Relaxed structures: In0.5625Ga0.4375As/In0.25Al0.0625Ga0.6875As0.75Sb0.25 on InP(001)

Each layer is strained to the substrate's lattice, and an alloy is one quasirandom cell.

Bulk In0.25Al0.0625Ga0.6875As0.75Sb0.25, strained in its (001) plane (1 Al, 12 As, 11 Ga, 4 In and 4 Sb atoms), relaxed in r2SCAN+rVV10:
32
Lattice="8.3226 0 0 0 8.3226 0 0 0 11.7327" pbc="T T T"
Ga 4.073 4.172 0.639
In 4.096 8.307 0.628
In 0.064 0.09 0.721
Ga 0.101 4.097 0.726
As 2.095 4.227 2.114
Sb 6.246 4.142 2.19
As 2.105 8.227 2.318
Sb 6.218 0.02 2.406
In 2.078 2.136 3.687
Ga 2.074 6.16 3.665
Ga 6.268 6.179 3.841
Ga 6.252 2.146 3.882
As 4.126 6.109 5.102
As 4.208 2.207 5.189
As 0.055 6.204 5.187
As 8.287 2.106 5.275
In 4.077 8.312 6.542
Ga 0.007 4.175 6.647
Ga 4.156 4.164 6.623
Al 0.095 8.303 6.576
As 2.096 4.153 7.995
As 6.224 4.161 8.018
As 2.005 0.021 8.119
Sb 6.307 0.002 8.148
Ga 2.135 6.2 9.382
Ga 2.073 2.142 9.462
Ga 6.144 6.103 9.502
Ga 6.247 2.222 9.571
As 0.044 2.208 10.91
As 4.117 2.189 10.893
Sb 0.014 6.145 10.899
As 4.108 6.133 10.865

A superlattice of the two layers (1 Al, 42 As, 27 Ga, 20 In and 6 Sb atoms), relaxed in r2SCAN:
96
Lattice="8.3226 0 0 0 8.3226 0 0 0 35.3151" pbc="T T T"
Ga 4.173 4.215 0.792
In 8.313 4.196 0.757
In 4.18 8.262 0.802
In 8.301 8.267 0.77
As 2.167 4.25 2.2
As 6.161 4.191 2.262
As 2.07 8.221 2.337
As 6.249 8.305 2.412
In 2.094 2.124 3.729
Ga 6.228 2.139 3.685
Ga 2.093 6.184 3.696
Ga 6.232 6.194 3.711
As 0.002 6.138 5.054
As 4.162 6.151 5.069
As 4.281 2.176 5.173
As 8.205 2.185 5.151
Ga 4.199 4.2 6.563
Ga 8.287 4.196 6.561
In 4.199 8.29 6.577
In 8.28 8.29 6.579
As 2.084 4.166 7.875
As 6.243 4.268 7.989
As 2.09 0.012 8.079
As 6.227 8.219 8.195
In 2.105 6.189 9.548
Ga 6.232 6.185 9.545
In 6.226 2.139 9.552
In 2.108 2.151 9.556
As 4.282 6.135 11.046
As 8.216 6.223 10.965
As 0.003 2.082 11.083
As 4.172 2.194 11.171
Ga 4.217 4.204 12.574
In 8.279 4.191 12.582
In 4.214 8.289 12.572
In 8.269 8.277 12.589
As 2.185 4.277 13.949
As 6.149 4.156 14.113
As 2.088 8.202 14.083
As 6.232 0.014 14.248
In 2.109 2.124 15.439
Ga 2.109 6.188 15.47
Ga 6.219 6.199 15.515
Ga 6.213 2.134 15.571
As 0.018 6.142 16.813
As 8.273 2.183 16.932
As 4.149 6.156 16.885
As 4.21 2.17 17.004
Ga 0.054 4.209 18.322
In 0.045 8.281 18.349
Ga 4.117 4.206 18.389
In 4.115 8.283 18.419
As 2.056 4.259 19.749
Sb 6.28 4.193 19.91
As 2.059 8.211 20
Sb 6.264 8.312 20.128
In 2.044 2.153 21.323
Ga 2.061 6.154 21.353
Ga 6.288 2.153 21.549
Ga 6.275 6.183 21.593
As 4.202 2.214 22.815
As 4.11 6.112 22.799
As 0.067 6.202 22.901
As 8.298 2.109 22.966
In 4.073 0.01 24.21
Ga 0.013 4.17 24.338
Ga 4.149 4.151 24.293
Al 0.102 8.307 24.265
As 2.096 4.146 25.676
As 6.223 4.153 25.688
As 2.008 0.023 25.798
Sb 6.307 0.002 25.823
Ga 2.065 2.139 27.137
Ga 2.128 6.196 27.057
Ga 6.251 2.223 27.245
Ga 6.148 6.093 27.173
As 4.112 2.191 28.541
As 4.105 6.123 28.52
As 0.046 2.21 28.596
Sb 0.013 6.139 28.595
Ga 4.057 4.164 30.022
In 4.099 8.309 29.984
In 0.06 0.097 30.147
Ga 0.11 4.087 30.165
Sb 6.209 4.123 31.577
As 2.122 4.209 31.552
As 2.138 8.235 31.697
Sb 6.179 0.035 31.787
In 2.137 2.101 33.129
Ga 2.116 6.187 33.058
Ga 6.224 6.179 33.184
Ga 6.179 2.144 33.291
As 0.027 6.22 34.433
As 4.154 6.132 34.549
As 8.26 2.079 34.572
As 4.213 2.182 34.741
